Relaxed structures: P4/mmm TiAlN2(110) [rock salt (100)] on Pnma Sb2Se3(101)

4 cells of TiAlN2(110) on 1 of Sb2Se3(101), with [1-10] along [010]; the film is strained by −0.7% and −3.5% in the plane and +1.4% along its normal. The learned potential PET-MAD placed the film on the substrate, for up to three pairs of terminations. DFT then relaxed up to 6 Å on each side of the interface, with the rest of the substrate held and the rest of the film rigid, and the same atoms of each slab alone.

The interface (24 Al, 48 N, 24 Sb, 36 Se and 24 Ti atoms), relaxed in r2SCAN+rVV10:
156
Lattice="3.9915 0 0 0 16.7098 0 0 0 51.2" pbc="T T F"
Se 2.996 14.915 6.611
Se 0.998 11.791 7.869
Se 0.988 8.284 8.308
Sb 1.002 14.415 8.269
Sb 2.983 6.592 8.769
Se 0.995 4.117 9.732
Sb 2.994 11.035 9.696
Sb 2.987 1.997 10.347
Se 2.996 13.41 10.706
Se 0.995 0.184 11.071
Se 2.987 6.963 11.365
Se 1.001 10.396 11.88
Sb 0.987 5.099 12.111
Se 2.994 2.97 12.742
Sb 0.998 12.845 12.758
Sb 0.998 0.626 13.722
Se 2.994 15.548 13.885
Sb 2.994 9.497 14.223
Se 2.994 12.143 14.6
Se 2.994 6.311 14.794
Se 0.998 9.389 16.015
Se 0.998 3.556 16.209
Sb 0.998 6.202 16.587
Se 0.998 0.151 16.924
Sb 2.994 15.073 17.087
Sb 2.994 2.855 18.052
Se 0.998 12.729 18.067
Sb 2.994 10.597 18.683
Se 2.994 5.293 18.959
Se 0.998 8.777 19.44
Se 2.994 15.53 19.72
Se 0.998 2.304 20.201
Sb 0.998 13.71 20.477
Sb 0.998 4.742 21.109
Se 2.994 11.578 21.093
Sb 0.998 9.234 22.073
Se 2.994 7.446 22.236
Sb 2.994 1.395 22.574
Se 2.994 4.041 22.951
Se 2.994 14.918 23.145
Se 0.998 1.286 24.366
Se 0.998 12.164 24.561
Sb 0.998 14.809 24.938
Se 0.998 8.759 25.276
Sb 2.994 6.971 25.439
Sb 2.994 11.462 26.403
Se 0.997 4.355 26.547
Sb 2.992 1.985 27.253
Se 2.993 13.841 27.562
Se 0.997 0.261 27.827
Se 2.993 7.138 28.142
Se 0.998 10.866 28.373
Sb 0.997 5.2 28.924
Sb 0.999 13.204 29.561
Se 2.993 3.166 29.733
Sb 2.993 9.46 30.056
Sb 0.996 1.041 31.026
Se 2.992 15.864 31.215
Se 2.993 11.925 31.278
Se 0.997 8.437 31.534
Al 2.991 15.808 33.679
Al 2.991 11.657 33.828
Ti 0.996 1.198 34.045
N 2.991 1.239 33.997
N 2.991 5.374 34.014
N 2.992 9.507 34.018
N 2.991 13.733 34.004
Al 2.991 3.268 34.135
Ti 0.996 9.516 34.095
N 0.996 11.629 34.122
N 0.996 15.815 34.108
N 0.996 3.296 34.168
Ti 0.996 5.37 34.205
Al 2.991 7.447 34.2
Ti 0.996 13.732 34.163
N 0.996 7.427 34.287
Ti 2.991 1.137 36.142
N 0.996 1.173 36.149
Al 0.996 11.633 36.102
Ti 2.991 13.741 36.148
Al 0.996 15.824 36.08
Al 0.996 3.24 36.169
N 2.991 3.257 36.209
N 0.996 5.34 36.196
Ti 2.991 5.353 36.204
Al 0.996 7.47 36.226
N 2.991 7.46 36.245
N 0.996 9.566 36.161
Ti 2.991 9.591 36.156
N 2.991 11.644 36.228
N 0.996 13.728 36.158
N 2.991 15.808 36.262
Ti 0.996 1.164 38.21
Ti 0.996 5.351 38.236
Ti 0.996 9.565 38.219
Ti 0.996 13.724 38.216
N 2.991 1.192 38.299
Al 2.991 3.249 38.267
N 0.996 3.261 38.281
N 2.991 5.356 38.302
N 0.996 7.457 38.289
Al 2.991 7.467 38.278
N 2.991 9.542 38.298
N 0.996 11.637 38.291
Al 2.991 11.645 38.253
N 2.991 13.717 38.293
N 0.996 15.807 38.303
Al 2.991 15.804 38.258
N 0.995 1.185 40.357
Ti 2.991 1.185 40.392
Al 0.997 3.275 40.364
N 2.991 3.275 40.374
N 0.995 5.362 40.357
Ti 2.991 5.362 40.392
Al 0.997 7.452 40.364
N 2.991 7.453 40.374
N 0.995 9.54 40.357
Ti 2.991 9.54 40.392
Al 0.997 11.63 40.364
N 2.991 11.63 40.374
N 0.995 13.717 40.357
Ti 2.991 13.717 40.392
Al 0.997 15.807 40.364
N 2.991 15.808 40.374
Ti 0.994 1.184 42.417
N 0.995 3.274 42.426
Al 2.992 3.274 42.448
Ti 0.994 5.361 42.417
N 0.995 7.452 42.426
Al 2.992 7.451 42.448
Ti 0.994 9.539 42.417
N 0.995 11.629 42.426
Al 2.992 11.629 42.448
Ti 0.994 13.716 42.417
N 0.995 15.807 42.426
Al 2.992 15.806 42.448
N 2.99 1.184 42.475
N 2.99 5.361 42.475
N 2.99 9.539 42.475
N 2.99 13.716 42.475
Ti 2.991 1.185 44.452
Al 0.996 3.275 44.453
N 2.991 3.273 44.481
Ti 2.991 5.363 44.452
Al 0.996 7.452 44.453
N 2.991 7.45 44.481
Ti 2.991 9.54 44.452
Al 0.996 11.63 44.453
N 2.991 11.628 44.481
Ti 2.991 13.717 44.452
Al 0.996 15.807 44.453
N 2.991 15.805 44.481
N 0.995 1.183 44.697
N 0.995 5.36 44.697
N 0.995 9.538 44.697
N 0.995 13.715 44.697

The strained slab of P4/mmm TiAlN2(110) [rock salt (100)] alone (24 Al, 48 N and 24 Ti atoms), relaxed in r2SCAN+rVV10:
96
Lattice="3.9915 0 0 0 16.7098 0 0 0 24" pbc="T T F"
N 2.989 1.151 6.639
N 2.989 5.329 6.639
N 2.989 9.506 6.639
N 2.989 13.684 6.639
N 0.993 3.24 6.823
N 0.993 7.418 6.823
N 0.993 11.595 6.823
N 0.993 15.772 6.823
Ti 0.993 1.151 6.85
Al 2.989 3.24 6.855
Ti 0.993 5.329 6.85
Al 2.989 7.418 6.855
Ti 0.993 9.506 6.85
Al 2.989 11.595 6.855
Ti 0.993 13.684 6.85
Al 2.989 15.773 6.855
N 0.993 1.151 8.846
N 0.993 5.329 8.846
N 0.993 9.506 8.846
N 0.993 13.684 8.846
Ti 2.989 1.151 8.852
Al 0.993 3.24 8.865
N 2.989 3.24 8.876
Ti 2.989 5.329 8.852
Al 0.993 7.418 8.865
N 2.989 7.418 8.876
Ti 2.989 9.506 8.852
Al 0.993 11.595 8.865
N 2.989 11.595 8.876
Ti 2.989 13.684 8.852
Al 0.993 15.773 8.865
N 2.989 15.773 8.876
Ti 0.993 1.151 10.908
N 0.993 3.24 10.945
Ti 0.993 5.329 10.908
N 0.993 7.418 10.945
Ti 0.993 9.506 10.908
N 0.993 11.595 10.945
Ti 0.993 13.684 10.908
N 0.993 15.773 10.945
N 2.989 1.151 10.96
Al 2.989 3.24 10.956
N 2.989 5.329 10.96
Al 2.989 7.418 10.956
N 2.989 9.506 10.96
Al 2.989 11.595 10.956
N 2.989 13.684 10.96
Al 2.989 15.773 10.956
N 0.993 1.151 13.021
Al 0.994 3.241 13.029
N 2.989 3.241 13.039
N 0.993 5.328 13.021
Al 0.994 7.418 13.029
N 2.989 7.419 13.039
N 0.993 9.506 13.021
Al 0.994 11.596 13.029
N 2.989 11.596 13.039
N 0.993 13.683 13.021
Al 0.994 15.773 13.029
N 2.989 15.774 13.039
Ti 2.989 1.151 13.056
Ti 2.989 5.328 13.056
Ti 2.989 9.506 13.056
Ti 2.989 13.683 13.056
Ti 0.992 1.15 15.082
N 2.988 1.15 15.139
N 0.993 3.24 15.09
Al 2.99 3.24 15.112
Ti 0.992 5.327 15.082
N 2.988 5.327 15.139
N 0.993 7.418 15.09
Al 2.99 7.417 15.112
Ti 0.992 9.505 15.082
N 2.988 9.505 15.139
N 0.993 11.595 15.09
Al 2.99 11.595 15.112
Ti 0.992 13.682 15.082
N 2.988 13.682 15.139
N 0.993 15.773 15.09
Al 2.99 15.772 15.112
Ti 2.988 1.151 17.116
Al 0.994 3.241 17.117
N 2.988 3.239 17.146
Ti 2.988 5.329 17.116
Al 0.994 7.418 17.117
N 2.988 7.416 17.146
Ti 2.988 9.506 17.116
Al 0.994 11.596 17.117
N 2.988 11.594 17.146
Ti 2.988 13.684 17.116
Al 0.994 15.773 17.117
N 2.988 15.771 17.146
N 0.993 1.149 17.361
N 0.993 5.326 17.361
N 0.993 9.504 17.361
N 0.993 13.681 17.361
